Relaxed surfaces of Sr2Rh2Sb (C2/c)

Miller indices refer to the conventional cell with roughly a = 10.2 Å, b = 6.0 Å, c = 8.2 Å, beta = 102.3°. A slab's termination, or an adsorbate's site, needn't be the most stable one. Unless it was free, the lattice is the bulk crystal's, which may come from another functional.

A (11-1) slab (12 Rh, 6 Sb and 12 Sr atoms), relaxed in r2SCAN:
30
Lattice="5.9075 0 0 1.364 9.0294 0 0 0 27.8259" pbc="T T F"
Sr 2.712 5.816 7.693
Sb 1.515 0.145 7.803
Sr 4.474 1.571 8.409
Rh 1.719 2.674 8.508
Rh 4.481 7.754 9.323
Rh 1.245 7.769 9.369
Sr 5.787 4.855 9.988
Rh 2.934 3.879 10.393
Sr 1.474 1.022 11.013
Sb 2.906 6.46 11.001
Sr 5.772 8.048 12.221
Sb 4.359 2.598 12.285
Rh 4.374 5.176 12.842
Sr 1.448 4.099 13.307
Rh 2.79 1.234 13.932
Rh 5.966 1.229 13.894
Sr 2.765 7.394 14.519
Rh 5.747 6.316 14.984
Sb 5.762 8.894 15.541
Sr 4.348 3.444 15.605
Sr 1.375 1.441 16.813
Sb 1.307 5.033 16.825
Rh 1.279 7.614 17.433
Sr 4.334 6.638 17.838
Rh 2.968 3.723 18.457
Rh 5.64 3.739 18.503
Rh 2.494 8.818 19.318
Sr 4.283 0.892 19.417
Sb 1.334 2.318 20.023
Sr 1.501 5.677 20.133

A (110) slab (12 Rh, 6 Sb and 12 Sr atoms), relaxed in r2SCAN:
30
Lattice="5.9075 0 0 -1.4849 7.9895 0 0 0 30.7187" pbc="T T F"
Sr 1.553 1.185 7.898
Sr -0.156 5.03 8.928
Rh 2.961 3.704 9.008
Sb 4.407 1.7 9.67
Rh -1.405 7.678 10.178
Rh 1.317 7.682 10.226
Sb 2.894 5.643 10.717
Sr 1.453 2.436 11.36
Rh 4.406 3.557 11.622
Sr -0.124 6.251 12.684
Sr 4.346 0.571 12.851
Rh -0.16 3.285 13.972
Sr 2.77 4.44 14.234
Sb 1.293 1.207 14.798
Rh 1.41 7.148 15.335
Rh 4.167 7.126 15.384
Sb -0.138 5.078 15.92
Sr 4.292 1.844 16.485
Rh 1.314 2.999 16.747
Sr 2.716 5.713 17.867
Sr 1.278 0.033 18.034
Rh 2.656 2.727 19.096
Sr -0.298 3.849 19.359
Sb 4.168 0.641 20.002
Rh 1.075 6.596 20.541
Rh 4.26 6.592 20.493
Sb 2.655 4.584 21.049
Rh 4.101 2.58 21.711
Sr 1.31 1.254 21.791
Sr -0.398 5.1 22.821

A (20-1) slab (12 Rh, 6 Sb and 12 Sr atoms), relaxed in r2SCAN:
30
Lattice="6.0113 0 0 -3.0056 8.6231 0 0 0 28.0528" pbc="T T F"
Sr -0.774 4.785 7.682
Sb 3.584 1.759 8.215
Rh -0.767 8.122 8.335
Sr 2.137 7.212 8.399
Rh 2.233 3.987 8.526
Sr 0.718 1.637 9.871
Rh 0.837 4.827 10.467
Rh 3.838 0.573 10.59
Sb -0.65 6.969 10.568
Sr 3.814 3.765 11.042
Sr 2.22 6.865 12.355
Rh 5.185 1.44 12.763
Sb 0.675 3.638 12.881
Rh -0.809 5.821 12.942
Sr 2.162 0.459 13.279
Sr 3.849 3.505 14.774
Rh -2.197 6.767 15.11
Sb 5.336 0.327 15.172
Rh 0.826 2.525 15.289
Sr 0.786 5.722 15.698
Sr 2.198 0.199 17.011
Rh 2.173 3.391 17.463
Sb 3.655 5.619 17.485
Rh 2.169 7.761 17.585
Sr -0.718 2.327 18.182
Rh 0.772 8.601 19.527
Rh 3.773 4.465 19.718
Sr 0.869 5.375 19.654
Sb 2.428 2.205 19.838
Sr -2.232 7.802 20.37

A (11-2) slab (16 Rh, 8 Sb and 16 Sr atoms), relaxed in r2SCAN with the first 13 atoms held:
40
Lattice="5.9075 0 0 -1.6944 12.3609 0 0 0 28.5359" pbc="T T F"
Sb -0.137 9.716 12.169
Rh -0.163 7.089 12.566
Sr 2.72 11.671 12.729
Rh 0.051 1.968 13.437
Rh 2.798 1.997 13.478
Sr 4.342 4.655 14.186
Rh 1.318 9.237 14.349
Sb 1.292 6.611 14.747
Sr 4.298 8.373 15.145
Sr -0.294 11.919 15.095
Sb 4.406 1.321 15.493
Rh 2.686 11.055 15.891
Sr 1.356 3.276 16.053
Rh 1.682 1.281 7.972
Sb -0.163 11.07 8.249
Sr 4.483 0.261 8.256
Sr -0.126 3.859 8.338
Sb 2.914 5.643 8.853
Rh 2.975 3.043 9.299
Sr -0.177 7.817 9.272
Rh 1.456 10.365 10.171
Rh 4.117 10.378 10.205
Sr 1.481 0.71 10.882
Rh 4.448 5.248 10.993
Sb 4.372 2.663 11.46
Sr 2.762 7.883 11.693
Sr 1.463 4.429 11.768
Rh 2.936 5.954 16.825
Rh -0.281 5.967 16.851
Sr 1.344 8.562 17.522
Rh -0.018 0.834 17.676
Sb 4.164 10.577 17.99
Sr 1.312 12.332 18.438
Sr 4.273 3.517 18.527
Sb 1.328 5.244 18.813
Rh 1.174 2.609 19.034
Sr 4.297 7.427 19.644
Rh 0.004 9.967 19.766
Rh 2.627 9.992 19.933
Sr -1.494 12.175 20.882
